Relaxed structures: Mg2CuGaSe4

In Mg2CuGaSe4, one Se atom in 20 was replaced by As or I. All runs used one cell of 40 atoms, in which the atoms and the lattice relaxed.

Mg2CuGaSe4 (I-42m), relaxed in optPBE-vdW (VASP):
{"group": "I-42m", "cell": {"a": 5.866, "c": 11.615}, "sites": [["Cu", "2a", 0, 0, 0], ["Ga", "2b", 0, 0, 0.5], ["Mg", "4d", 0, 0.5, 0.25], ["Se", "8i", 0.2487, 0.2487, 0.3822]]}

As substituting for Se in Mg2CuGaSe4 (I-42m), 1 in 20, spin-polarized, relaxed in r2SCAN (our DFT code):
40
Lattice="8.6929 -2.8921 -5.7836 -8.6597 2.8568 -5.7164 2.9294 8.6676 -5.7319" pbc="T T T"
Cu 2.964 8.627 -17.22
Mg 0.082 8.643 -14.352
Mg 2.956 5.693 -14.322
Se 1.443 4.274 -12.819
Se -1.403 7.227 -12.819
As 4.419 7.172 -12.82
Ga 2.895 2.843 -11.519
Cu 0.044 5.77 -11.461
Cu 5.836 5.761 -11.487
Ga -2.845 8.648 -11.463
Ga 3.006 8.582 -11.513
Se 4.324 4.329 -10.193
Se 10.17 4.303 -10.166
Se 1.504 1.405 -10.147
Se -1.413 4.293 -10.135
Se -4.285 7.198 -10.147
Se 1.476 7.238 -10.128
Mg 5.843 2.918 -8.654
Mg 2.971 -0.037 -8.591
Mg 0.042 2.841 -8.606
Mg -2.859 5.749 -8.607
Mg 2.902 5.786 -8.613
Mg 0.035 8.66 -8.599
Se 7.223 -1.445 -7.098
Se -1.404 1.405 -7.074
Se 4.404 1.48 -7.109
Se -4.331 4.327 -7.069
Se 1.469 4.325 -7.078
Se -1.396 7.185 -7.064
Se 4.378 7.219 -7.087
Ga 5.818 0.03 -5.783
Cu -2.858 2.864 -5.755
Cu 2.914 2.861 -5.732
Ga 0.054 5.755 -5.723
Se 4.349 -1.404 -4.452
Se -4.325 1.425 -4.42
Se 1.425 1.447 -4.402
Se -1.425 4.345 -4.409
Mg 2.88 0.021 -2.887
Mg -0.015 2.866 -2.867

As substituting for Se in Mg2CuGaSe4 (I-42m), 1 in 20, spin-polarized, relaxed in PBEsol (our DFT code):
40
Lattice="8.6302 -2.8773 -5.7902 -8.6049 2.8516 -5.7393 2.8929 8.6039 -5.7517" pbc="T T T"
Mg 2.923 5.681 -14.382
Mg 0.068 8.587 -14.388
Se 1.416 4.284 -12.844
As 4.397 7.093 -12.844
Se -1.395 7.162 -12.842
Ga 2.971 8.514 -11.569
Cu 0.023 -0.023 -11.526
Ga 2.869 2.843 -11.546
Cu 0.027 5.732 -11.491
Cu 5.786 5.721 -11.514
Ga -2.844 8.596 -11.51
Se 1.463 1.395 -10.195
Se -1.402 4.287 -10.175
Se 4.303 4.307 -10.216
Se 10.098 4.288 -10.212
Se -4.285 7.143 -10.197
Se 1.435 7.18 -10.172
Mg 5.783 2.886 -8.668
Mg 2.92 -0.036 -8.631
Mg 0.026 2.825 -8.63
Mg -2.852 5.724 -8.631
Mg 2.867 5.746 -8.644
Mg 0.008 8.603 -8.627
Se 7.183 -1.449 -7.101
Se -1.419 1.42 -7.071
Se 4.338 1.465 -7.107
Se -4.298 4.295 -7.078
Se 1.468 4.276 -7.085
Se -1.418 7.157 -7.065
Se 4.316 7.18 -7.096
Ga 5.765 0.016 -5.784
Cu -2.848 2.862 -5.771
Ga 0.04 5.717 -5.75
Cu 2.886 2.836 -5.745
Se 4.313 -1.424 -4.45
Se -4.287 1.439 -4.45
Se 1.425 1.447 -4.427
Se -1.437 4.304 -4.432
Mg 2.862 0.016 -2.896
Mg -0.013 2.854 -2.876

As substituting for Se in Mg2CuGaSe4 (I-42m), 1 in 20, spin-polarized, relaxed in optPBE-vdW (VASP):
40
Lattice="8.8224 -2.9334 -5.8351 -8.7946 2.9042 -5.7795 2.9696 8.8002 -5.7925" pbc="T T T"
Cu 2.996 8.77 -17.397
Mg 2.986 5.79 -14.475
Mg 0.075 8.783 -14.497
Se 1.459 4.35 -12.966
Se -1.426 7.337 -12.967
As 4.49 7.274 -12.983
Ga 2.937 2.898 -11.629
Cu 0.042 5.863 -11.573
Cu 5.917 5.858 -11.601
Ga 3.055 8.703 -11.648
Ga -2.896 8.784 -11.586
Se 4.39 4.398 -10.268
Se 10.318 4.378 -10.252
Se 1.516 1.433 -10.233
Se -1.438 4.368 -10.221
Se -4.36 7.307 -10.239
Se 1.495 7.35 -10.215
Mg 3.009 -0.025 -8.682
Mg 0.032 2.89 -8.692
Mg 5.925 2.965 -8.735
Mg -2.909 5.844 -8.695
Mg 2.94 5.876 -8.7
Mg 0.027 8.792 -8.69
Se 7.331 -1.466 -7.184
Se -1.431 1.432 -7.161
Se 4.463 1.504 -7.191
Se -4.398 4.395 -7.16
Se 1.49 4.389 -7.166
Se -1.431 7.305 -7.154
Se 4.438 7.332 -7.177
Ga 5.901 0.028 -5.831
Cu -2.904 2.911 -5.816
Cu 2.95 2.902 -5.783
Ga 0.044 5.849 -5.788
Se 4.414 -1.429 -4.466
Se -4.39 1.452 -4.45
Se 1.445 1.467 -4.429
Se -1.452 4.411 -4.437
Mg 2.923 0.023 -2.914
Mg -0.016 2.912 -2.898

As substituting for Se in Mg2CuGaSe4 (I-42m), 1 in 20, spin-polarized, relaxed in HSE06 (our DFT code):
40
Lattice="8.7469 -2.9118 -5.7879 -8.7074 2.8684 -5.7075 2.9502 8.7127 -5.7251" pbc="T T T"
Cu 2.999 8.66 -17.199
Mg 2.977 5.697 -14.315
Mg 0.085 8.682 -14.346
Se 1.467 4.273 -12.817
As 4.432 7.22 -12.819
Se -1.42 7.274 -12.819
Ga 2.92 2.85 -11.514
Cu 0.046 5.796 -11.453
Cu 5.89 5.782 -11.479
Ga 3.017 8.634 -11.485
Ga -2.854 8.687 -11.45
Se 4.343 4.348 -10.194
Se 10.221 4.305 -10.151
Se 1.541 1.42 -10.126
Se -1.43 4.293 -10.118
Se -4.289 7.24 -10.128
Se 1.5 7.282 -10.109
Se -1.407 10.126 -10.135
Mg 5.881 2.935 -8.66
Mg 3.014 -0.044 -8.589
Mg 0.051 2.851 -8.6
Mg -2.87 5.771 -8.598
Mg 2.925 5.814 -8.603
Mg 0.043 8.704 -8.587
Se 7.258 -1.448 -7.102
Se -1.394 1.39 -7.086
Se 4.451 1.477 -7.118
Se -4.366 4.36 -7.066
Se 1.467 4.36 -7.081
Se -1.387 7.208 -7.067
Se 4.421 7.243 -7.088
Ga 5.857 0.028 -5.788
Cu -2.866 2.871 -5.754
Cu 2.932 2.875 -5.732
Ga 0.056 5.784 -5.715
Se 4.379 -1.399 -4.456
Se 1.421 1.443 -4.391
Se -1.421 4.38 -4.397
Mg 2.897 0.022 -2.885
Mg -0.019 2.881 -2.863

I substituting for Se in Mg2CuGaSe4 (I-42m), 1 in 20, spin-polarized, relaxed in r2SCAN (our DFT code):
40
Lattice="8.7624 -2.9613 -5.8266 -8.7368 2.9365 -5.7759 2.8877 8.7096 -5.789" pbc="T T T"
Mg 2.825 5.56 -14.723
Mg 0.007 8.729 -14.497
I 4.573 7.017 -13.123
Se -1.46 7.293 -12.958
Se 1.445 4.406 -12.906
Ga 2.895 2.929 -11.624
Cu -0.05 5.856 -11.554
Ga -2.895 8.734 -11.619
Cu 6.048 5.5 -11.35
Se 1.457 1.478 -10.279
Se -1.489 4.339 -10.274
Se 10.179 4.288 -10.278
Se -4.294 7.22 -10.317
Se -1.405 10.14 -10.297
Se 4.315 4.308 -10.182
Se 1.361 7.237 -10.142
Mg 3.106 0.076 -8.946
Mg -0.011 2.927 -8.716
Mg 5.844 2.874 -8.692
Mg -2.909 5.783 -8.695
Mg 2.866 5.82 -8.658
Mg -0.057 8.693 -8.634
Se 4.381 1.393 -7.172
Se -1.554 1.59 -7.21
Se 7.259 -1.502 -7.143
Se 1.452 4.323 -7.125
Se -4.416 4.447 -7.105
Se -1.438 7.166 -7.1
Se 4.367 7.248 -7.134
Ga 5.816 -0.056 -5.818
Cu 2.911 2.849 -5.81
Cu -2.926 3.013 -5.802
Ga 0.012 5.75 -5.781
Cu 2.889 8.702 -5.799
Ga -0.132 0.155 -5.706
Se 4.366 -1.455 -4.434
Se -1.45 4.377 -4.395
Se 1.48 1.551 -4.337
Mg 2.905 0.025 -2.882
Mg -0.018 2.928 -2.813

I substituting for Se in Mg2CuGaSe4 (I-42m), 1 in 20, spin-polarized, relaxed in PBEsol (our DFT code):
40
Lattice="8.6931 -2.9147 -5.816 -8.6791 2.9025 -5.7889 2.8842 8.6652 -5.7968" pbc="T T T"
Mg 2.79 5.555 -14.717
Mg 0.008 8.68 -14.519
I 4.457 7.081 -13.04
Se -1.429 7.239 -12.963
Se 1.419 4.397 -12.904
Ga 2.876 2.911 -11.628
Cu -0.061 5.808 -11.586
Ga -2.863 8.691 -11.628
Cu 5.959 5.527 -11.397
Se 1.419 1.459 -10.298
Se -1.462 4.326 -10.299
Se 10.132 4.317 -10.298
Se -4.262 7.177 -10.321
Se 7.198 7.209 -10.252
Se 4.299 4.308 -10.204
Se 1.344 7.157 -10.186
Mg 3.069 0.105 -8.924
Mg -0.002 2.925 -8.723
Mg 5.807 2.876 -8.696
Mg -2.886 5.734 -8.701
Mg 2.86 5.791 -8.66
Mg -0.04 8.629 -8.648
Se 4.341 1.424 -7.156
Se -1.539 1.573 -7.211
Se 7.229 -1.493 -7.144
Se 1.467 4.292 -7.118
Se -4.349 4.373 -7.096
Se -1.447 7.145 -7.107
Se 4.337 7.236 -7.135
Ga 5.778 -0.046 -5.818
Cu 2.924 2.874 -5.813
Cu -2.889 2.964 -5.791
Ga 0.016 5.727 -5.789
Cu 2.886 8.659 -5.816
Ga -0.164 0.187 -5.646
Se -4.252 1.429 -4.504
Se 1.523 1.562 -4.373
Se -1.439 4.329 -4.419
Mg 2.902 0.026 -2.877
Mg 0.001 2.904 -2.828

I substituting for Se in Mg2CuGaSe4 (I-42m), 1 in 20, spin-polarized, relaxed in optPBE-vdW (VASP):
40
Lattice="8.8769 -2.9694 -5.8754 -8.8649 2.9606 -5.8535 2.952 8.8578 -5.8609" pbc="T T T"
Mg 2.859 5.706 -14.875
Mg 0.004 8.876 -14.683
I 4.558 7.255 -13.235
Se 1.472 4.49 -13.074
Se -1.468 7.41 -13.137
Ga 2.948 2.984 -11.758
Ga -2.919 8.876 -11.754
Cu -0.059 5.944 -11.701
Cu 6.129 5.618 -11.461
Se 1.473 1.511 -10.388
Se -1.51 4.414 -10.386
Se 10.33 4.406 -10.387
Se -4.352 7.348 -10.412
Se -1.402 10.305 -10.393
Se 4.382 4.398 -10.28
Se 1.37 7.309 -10.239
Mg 3.132 0.108 -9.026
Mg 5.932 2.946 -8.788
Mg -0.008 2.986 -8.828
Mg -2.952 5.868 -8.802
Mg 2.918 5.914 -8.743
Mg -0.039 8.823 -8.737
Se 7.369 -1.497 -7.251
Se 4.447 1.452 -7.27
Se -1.564 1.594 -7.346
Se 1.477 4.391 -7.225
Se -4.443 4.479 -7.205
Se -1.469 7.293 -7.215
Se 4.449 7.379 -7.243
Ga 5.899 -0.034 -5.883
Cu 2.975 2.93 -5.87
Cu -2.933 3.018 -5.871
Ga 0.011 5.85 -5.858
Cu 2.954 8.853 -5.887
Ga -0.174 0.192 -5.69
Se 4.413 -1.461 -4.474
Se 1.555 1.6 -4.365
Se -1.458 4.435 -4.44
Mg 2.961 0.034 -2.898
Mg 0.006 2.98 -2.854

I substituting for Se in Mg2CuGaSe4 (I-42m), 1 in 20, spin-polarized, relaxed in HSE06 (our DFT code):
40
Lattice="8.8044 -2.9783 -5.8448 -8.7727 2.9482 -5.7824 2.9019 8.7444 -5.799" pbc="T T T"
Mg 2.852 5.566 -14.767
Mg 0.012 8.769 -14.527
I 4.615 7.024 -13.198
Se -1.474 7.334 -12.996
Se 1.479 4.414 -12.936
Ga 2.918 2.943 -11.645
Cu -0.042 5.887 -11.569
Ga -2.9 8.763 -11.642
Cu 6.072 5.525 -11.378
Se 1.487 1.497 -10.294
Se -1.508 4.345 -10.289
Se 10.211 4.282 -10.295
Se -4.295 7.25 -10.341
Se -1.412 10.161 -10.319
Se 4.323 4.316 -10.193
Se 1.375 7.278 -10.13
Mg 3.134 0.062 -8.982
Mg -0.014 2.935 -8.735
Mg 5.87 2.881 -8.712
Mg -2.919 5.807 -8.71
Mg 2.874 5.839 -8.667
Mg -0.06 8.727 -8.639
Se 7.276 -1.494 -7.162
Se 4.414 1.378 -7.203
Se -1.543 1.579 -7.238
Se 4.404 7.26 -7.154
Se 1.44 4.348 -7.141
Se -4.444 4.484 -7.118
Se -1.438 7.184 -7.112
Ga 5.838 -0.056 -5.832
Cu 2.916 2.845 -5.823
Cu -2.926 3.023 -5.822
Ga 0.008 5.772 -5.79
Cu 2.904 8.735 -5.805
Ga -0.113 0.137 -5.719
Se 4.393 -1.443 -4.44
Se -1.443 4.409 -4.39
Se 1.472 1.554 -4.315
Mg 2.919 0.031 -2.882
Mg -0.018 2.948 -2.804
